Relaxed point defects in Sc5Pt2Sb (I4/mcm)

Each is one defect in a periodic cell, named by the atoms that it adds and removes. Nearby atoms may have rearranged, and its site needn't be the most stable one. Unless it was free, the lattice is the bulk crystal's, which may come from another functional.

One Sc vacancy (Pt16Sb8Sc39), relaxed in PBEsol:
63
Lattice="-7.1868 -7.1868 0 7.1868 -7.1868 0 0 0 12.7107" pbc="T T T"
Pt 1.041 -11.718 0
Pt -1.007 -9.782 0
Pt -4.531 -8.228 0
Pt 2.595 -8.194 0
Sc 0 -7.187 0
Pt -2.595 -6.18 0
Pt 4.531 -6.146 0
Pt 1.007 -4.592 0
Sc -3.593 -3.593 0
Sc 3.593 -3.593 0
Pt -1.041 -2.656 0
Sc -1.074 -11.997 1.745
Sc 4.81 -8.261 1.745
Sc -4.81 -6.113 1.745
Sc 1.074 -2.377 1.745
Sc 1.114 -9.665 1.797
Sc -2.478 -8.301 1.797
Sc 2.478 -6.072 1.797
Sc -1.114 -4.709 1.797
Sb 0 -7.187 3.178
Sb -3.593 -3.593 3.155
Sb 3.593 -3.593 3.155
Sb 0 0 3.258
Sc -1.131 -9.663 4.548
Sc 2.476 -8.318 4.548
Sc -2.476 -6.056 4.548
Sc 1.131 -4.71 4.548
Sc 1.135 -11.901 4.551
Sc -4.714 -8.322 4.551
Sc 4.714 -6.052 4.551
Sc -1.135 -2.473 4.551
Pt -1.002 -11.766 6.355
Pt 0.999 -9.779 6.355
Pt -2.592 -8.186 6.355
Pt 4.579 -8.189 6.355
Sc 0 -7.187 6.355
Pt -4.579 -6.185 6.355
Pt 2.592 -6.187 6.355
Pt -0.999 -4.595 6.355
Sc -3.593 -3.593 6.355
Sc 3.593 -3.593 6.355
Pt 1.002 -2.608 6.355
Sc 0 0 6.355
Sc 1.135 -11.901 8.16
Sc -1.131 -9.663 8.163
Sc -4.714 -8.322 8.16
Sc 2.476 -8.318 8.163
Sc -2.476 -6.056 8.163
Sc 4.714 -6.052 8.16
Sc 1.131 -4.71 8.163
Sc -1.135 -2.473 8.16
Sb 0 -7.187 9.533
Sb 0 0 9.453
Sb -3.593 -3.593 9.556
Sb 3.593 -3.593 9.556
Sc 1.114 -9.665 10.914
Sc -2.478 -8.301 10.914
Sc 2.478 -6.072 10.914
Sc -1.114 -4.709 10.914
Sc -1.074 -11.997 10.966
Sc 4.81 -8.261 10.966
Sc -4.81 -6.113 10.966
Sc 1.074 -2.377 10.966

One Pt vacancy (Pt15Sb8Sc40), relaxed in PBEsol:
63
Lattice="-7.1868 -7.1868 0 7.1868 -7.1868 0 0 0 12.7107" pbc="T T T"
Pt 1.025 -11.756 0
Pt -0.976 -9.755 0
Pt -4.596 -8.189 0
Sc -0.064 -7.151 0
Pt -2.588 -6.182 0
Pt 4.533 -6.248 0
Pt 0.99 -4.623 0
Sc -3.558 -3.658 0
Sc 3.56 -3.603 0
Pt -1.03 -2.604 0
Sc -0.01 -0.033 0
Sc -1.14 -11.92 1.77
Sc 1.092 -9.688 1.802
Sc -2.472 -8.33 1.797
Sc 4.719 -8.297 1.799
Sc -4.737 -6.065 1.797
Sc 2.483 -6.061 1.799
Sc -1.106 -4.7 1.825
Sc 1.125 -2.468 1.814
Sb 3.58 -10.757 3.151
Sb 0.023 -7.2 3.151
Sb 7.181 -7.189 3.174
Sb 3.591 -3.599 3.174
Sc 1.12 -11.901 4.548
Sc -1.121 -9.66 4.548
Sc 2.473 -8.308 4.545
Sc 4.71 -6.07 4.541
Sc 1.12 -4.717 4.548
Sc -1.124 -2.473 4.548
Sc -4.713 -8.307 4.566
Sc -2.464 -6.057 4.556
Pt -1.005 -11.785 6.355
Sc 3.588 -10.765 6.355
Pt 0.999 -9.782 6.355
Pt -2.581 -8.183 6.355
Pt 4.593 -8.186 6.355
Sc 0.015 -7.192 6.355
Sc 7.181 -7.185 6.355
Pt -4.59 -6.174 6.355
Pt 2.595 -6.187 6.355
Pt -1 -4.594 6.355
Sc 3.595 -3.599 6.355
Pt 0.995 -2.598 6.355
Sc -4.713 -8.307 8.145
Sc 1.12 -11.901 8.162
Sc -1.121 -9.66 8.162
Sc 2.473 -8.308 8.166
Sc -2.464 -6.057 8.155
Sc 4.71 -6.07 8.169
Sc 1.12 -4.717 8.163
Sc -1.124 -2.473 8.163
Sb 7.181 -7.189 9.536
Sb 3.591 -3.599 9.536
Sb 3.58 -10.757 9.559
Sb 0.023 -7.2 9.559
Sc -1.14 -11.92 10.941
Sc 1.092 -9.688 10.909
Sc -2.472 -8.33 10.914
Sc 4.719 -8.297 10.912
Sc -4.737 -6.065 10.914
Sc 2.483 -6.061 10.912
Sc -1.106 -4.7 10.885
Sc 1.125 -2.468 10.897

One Sb vacancy (Pt16Sb7Sc40), relaxed in PBEsol:
63
Lattice="-7.1868 -7.1868 0 7.1868 -7.1868 0 0 0 12.7107" pbc="T T T"
Pt -1.003 -9.788 0.001
Pt 2.601 -8.19 0.001
Pt -2.601 -6.183 0.001
Pt 1.003 -4.586 0.001
Sc -3.593 -3.593 0.027
Sc 3.593 -3.593 0.027
Sc 0 0 0.01
Pt 0.987 -11.814 0.069
Pt -4.627 -8.174 0.069
Pt 4.627 -6.2 0.069
Pt -0.987 -2.56 0.069
Sc -1.127 -11.875 1.823
Sc 1.121 -9.639 1.803
Sc -2.453 -8.307 1.803
Sc 4.688 -8.314 1.823
Sc -4.688 -6.06 1.823
Sc 2.453 -6.066 1.803
Sc -1.121 -4.734 1.803
Sc 1.127 -2.499 1.823
Sb 0 -7.187 3.178
Sb -3.593 -3.593 3.178
Sb 3.593 -3.593 3.178
Sc 1.127 -11.875 4.532
Sc -4.688 -8.314 4.532
Sc 4.688 -6.06 4.532
Sc -1.127 -2.499 4.532
Sc -1.121 -9.639 4.553
Sc 2.453 -8.307 4.553
Sc -2.453 -6.066 4.553
Sc 1.121 -4.734 4.553
Pt -0.987 -11.814 6.286
Pt 4.627 -8.174 6.286
Pt -4.627 -6.2 6.286
Sc -3.593 -3.593 6.328
Sc 3.593 -3.593 6.328
Pt 0.987 -2.56 6.286
Sc 0 0 6.345
Pt 1.003 -9.788 6.354
Pt -2.601 -8.19 6.354
Sc 0 -7.187 6.382
Pt 2.601 -6.183 6.354
Pt -1.003 -4.586 6.354
Sc 1.127 -11.912 8.137
Sc -1.123 -9.673 8.144
Sc -4.726 -8.314 8.137
Sc 2.486 -8.309 8.144
Sc -2.486 -6.064 8.144
Sc 4.726 -6.06 8.137
Sc 1.123 -4.701 8.144
Sc -1.127 -2.461 8.137
Sb 0 -7.187 9.533
Sb -3.593 -3.593 9.533
Sb 3.593 -3.593 9.533
Sb 0 0 9.533
Sc -1.127 -11.912 10.929
Sc 1.123 -9.673 10.922
Sc -2.486 -8.309 10.922
Sc 4.726 -8.314 10.929
Sc -4.726 -6.06 10.929
Sc 2.486 -6.064 10.922
Sc -1.123 -4.701 10.922
Sc 1.127 -2.461 10.929
Sc 0 -7.187 12.684
